Relaxed crystal structures

BaTe3 (Cmcm), relaxed in r2SCAN+rVV10:
{"group": "Cmcm", "cell": {"a": 4.393, "b": 29.15, "c": 4.49}, "sites": [["Ba", "4c", 0, 0.1661, 0.25], ["Te", "4c", 0, 0.9343, 0.25], ["Te", "4c", 0, 0.5639, 0.25], ["Te", "4c", 0, 0.2896, 0.25]]}

BaBiTe3 (P4/nmm), relaxed in r2SCAN+rVV10:
{"group": "P4/nmm", "origin": 2, "cell": {"a": 4.592, "c": 17.013}, "sites": [["Te", "2a", 0.75, 0.25, 0], ["Ba", "2c", 0.25, 0.25, 0.1661], ["Te", "2c", 0.25, 0.25, 0.7741], ["Bi", "2c", 0.25, 0.25, 0.602], ["Te", "2c", 0.25, 0.25, 0.4021]]}

LiBa2AgTe4 (P-4m2), relaxed in r2SCAN+rVV10:
{"group": "P-4m2", "cell": {"a": 4.712, "c": 11.32}, "sites": [["Li", "1a", 0, 0, 0], ["Ag", "1b", 0.5, 0.5, 0], ["Te", "2g", 0, 0.5, 0.1451], ["Ba", "2g", 0, 0.5, 0.726], ["Te", "1c", 0.5, 0.5, 0.5], ["Te", "1d", 0, 0, 0.5]]}

LiBa2CuTe4 (P-4m2), relaxed in r2SCAN+rVV10:
{"group": "P-4m2", "cell": {"a": 4.675, "c": 11.012}, "sites": [["Li", "1a", 0, 0, 0], ["Cu", "1b", 0.5, 0.5, 0], ["Te", "2g", 0, 0.5, 0.1308], ["Ba", "2g", 0, 0.5, 0.7328], ["Te", "1c", 0.5, 0.5, 0.5], ["Te", "1d", 0, 0, 0.5]]}

LiBa2AgPo4 (P-4m2), relaxed in r2SCAN+rVV10:
{"group": "P-4m2", "cell": {"a": 4.864, "c": 11.354}, "sites": [["Li", "1a", 0, 0, 0], ["Ag", "1b", 0.5, 0.5, 0], ["Po", "2g", 0, 0.5, 0.1488], ["Ba", "2g", 0, 0.5, 0.7309], ["Po", "1c", 0.5, 0.5, 0.5], ["Po", "1d", 0, 0, 0.5]]}

BaBiPo3 (P4/nmm), relaxed in r2SCAN+rVV10:
{"group": "P4/nmm", "origin": 2, "cell": {"a": 4.711, "c": 17.322}, "sites": [["Po", "2a", 0.75, 0.25, 0], ["Ba", "2c", 0.25, 0.25, 0.1692], ["Po", "2c", 0.25, 0.25, 0.7752], ["Bi", "2c", 0.25, 0.25, 0.5995], ["Po", "2c", 0.25, 0.25, 0.402]]}

BaBiPo3 (P21/m), no spin, relaxed in r2SCAN+rVV10:
{"group": "P2_1/m", "cell": {"a": 4.742, "b": 4.753, "c": 17.194, "beta": 91.16}, "sites": [["Po", "2e", 0.7502, 0.25, -0.0002], ["Ba", "2e", 0.2655, 0.25, 0.1699], ["Po", "2e", 0.2312, 0.25, 0.7764], ["Bi", "2e", 0.2771, 0.25, 0.6004], ["Po", "2e", 0.283, 0.25, 0.4011]]}

BaBiPo2Te (P4/nmm), relaxed in r2SCAN+rVV10:
{"group": "P4/nmm", "origin": 2, "cell": {"a": 4.687, "c": 17.11}, "sites": [["Po", "2a", 0.75, 0.25, 0], ["Ba", "2c", 0.25, 0.25, 0.1729], ["Te", "2c", 0.25, 0.25, 0.7764], ["Bi", "2c", 0.25, 0.25, 0.6038], ["Po", "2c", 0.25, 0.25, 0.4019]]}

BaBiPo2Te (P21/m), no spin, relaxed in r2SCAN+rVV10:
{"group": "P2_1/m", "cell": {"a": 4.694, "b": 4.721, "c": 17.06, "beta": 90.71}, "sites": [["Po", "2e", 0.7501, 0.25, -0.0002], ["Ba", "2e", 0.2597, 0.25, 0.1726], ["Te", "2e", 0.2385, 0.25, 0.7768], ["Bi", "2e", 0.2709, 0.25, 0.6038], ["Po", "2e", 0.2758, 0.25, 0.4028]]}

BaBiPo2Te (P4/nmm), relaxed in rev-vdW-DF2:
{"group": "P4/nmm", "origin": 2, "cell": {"a": 4.703, "c": 17.014}, "sites": [["Po", "2a", 0.75, 0.25, 0], ["Ba", "2c", 0.25, 0.25, 0.1731], ["Te", "2c", 0.25, 0.25, 0.7793], ["Bi", "2c", 0.25, 0.25, 0.6043], ["Po", "2c", 0.25, 0.25, 0.4013]]}

BaBiPo2Te (P21/m), relaxed in rev-vdW-DF2:
{"group": "P2_1/m", "cell": {"a": 4.699, "b": 4.732, "c": 16.984, "beta": 90.57}, "sites": [["Po", "2e", 0.7502, 0.25, -0.0004], ["Ba", "2e", 0.2586, 0.25, 0.1725], ["Te", "2e", 0.2402, 0.25, 0.7797], ["Bi", "2e", 0.2701, 0.25, 0.6048], ["Po", "2e", 0.2695, 0.25, 0.4023]]}

BaBiPoTe2 (P4/nmm), relaxed in r2SCAN+rVV10:
{"group": "P4/nmm", "origin": 2, "cell": {"a": 4.637, "c": 17.096}, "sites": [["Te", "2a", 0.75, 0.25, 0], ["Ba", "2c", 0.25, 0.25, 0.1648], ["Te", "2c", 0.25, 0.25, 0.7774], ["Bi", "2c", 0.25, 0.25, 0.6055], ["Po", "2c", 0.25, 0.25, 0.4017]]}
